Relaxed structures: P63/mmc ScAl3C3(0001) on P-3m1 CaZn2P2(0001)

4 cells of ScAl3C3(0001) on 3 of CaZn2P2(0001), with [2-1-10] along [1-100]; the film is strained by +3.7% and +3.7% in the plane and −1.5% along its normal. The learned potential PET-MAD placed the film on the substrate, for up to three pairs of terminations. DFT then relaxed up to 6 Å on each side of the interface, with the rest of the substrate held and the rest of the film rigid, and the same atoms of each slab alone.

The strained slab of P63/mmc ScAl3C3(0001) alone (36 Al, 36 C and 12 Sc atoms), relaxed in r2SCAN+rVV10:
84
Lattice="0 6.9347 0 -6.0056 -3.4673 0 0 0 38.4" pbc="T T F"
Sc -4.408 0.207 7.267
Sc -4.408 3.674 7.267
C -3.421 -1.527 8.208
C -3.421 1.941 8.208
C -0.203 0.207 8.436
C -0.203 3.674 8.436
Al -2.163 0.208 8.865
Al -2.163 3.675 8.865
Al -5.462 -1.527 9.057
Al -5.462 1.941 9.057
C -2.311 0.207 10.924
C -2.311 3.675 10.924
C -5.308 -1.527 11.015
Al -3.314 -1.526 10.962
Al -0.302 0.207 10.99
C -5.308 1.941 11.015
Al -3.314 1.941 10.962
Al -0.302 3.674 10.991
Al -5.311 -1.527 12.963
Al -2.309 0.207 12.963
Al -5.311 1.941 12.963
Al -2.309 3.674 12.963
C -3.309 -1.526 13.643
C -0.307 0.208 13.643
C -3.309 1.941 13.643
C -0.307 3.675 13.643
Sc -4.31 0.207 15.089
Sc -1.307 1.941 15.089
Sc -4.31 3.674 15.089
Sc -1.307 5.408 15.089
C -5.31 -1.527 16.538
C -2.308 0.207 16.538
C -5.31 1.941 16.538
C -2.308 3.674 16.538
Al -3.308 -1.527 17.214
Al -0.305 0.207 17.214
Al -3.308 1.94 17.214
Al -0.305 3.674 17.214
Al -5.312 -1.528 19.197
C -3.31 -1.528 19.2
Al -2.309 0.206 19.197
C -0.307 0.206 19.2
Al -5.312 1.94 19.197
C -3.31 1.94 19.2
Al -2.309 3.673 19.197
C -0.307 3.673 19.2
Al -3.308 -1.527 21.185
Al -0.305 0.207 21.185
Al -3.308 1.94 21.185
Al -0.305 3.674 21.185
C -5.311 -1.528 21.863
C -2.308 0.206 21.863
C -5.311 1.939 21.863
C -2.308 3.673 21.863
Sc -4.309 0.207 23.311
Sc -1.306 1.941 23.311
Sc -4.309 3.674 23.311
Sc -1.306 5.408 23.311
C -3.31 -1.527 24.762
C -0.307 0.207 24.762
C -3.31 1.941 24.762
C -0.307 3.674 24.762
Al -5.311 -1.525 25.437
Al -2.308 0.209 25.437
Al -5.311 1.942 25.437
Al -2.308 3.676 25.437
Al -3.308 -1.527 27.416
C -2.304 0.206 27.383
Al -3.308 1.941 27.416
C -2.304 3.674 27.383
C -5.311 -1.528 27.481
Al -0.304 0.206 27.48
C -5.311 1.939 27.481
Al -0.304 3.673 27.48
Al -2.453 0.208 29.328
Al -2.453 3.676 29.328
Al -5.175 -1.53 29.554
Al -5.175 1.937 29.554
C -3.194 -1.525 29.935
C -3.194 1.942 29.935
C -0.442 0.208 30.153
C -0.442 3.676 30.153
Sc -1.44 1.944 31.152
Sc -1.44 5.412 31.152
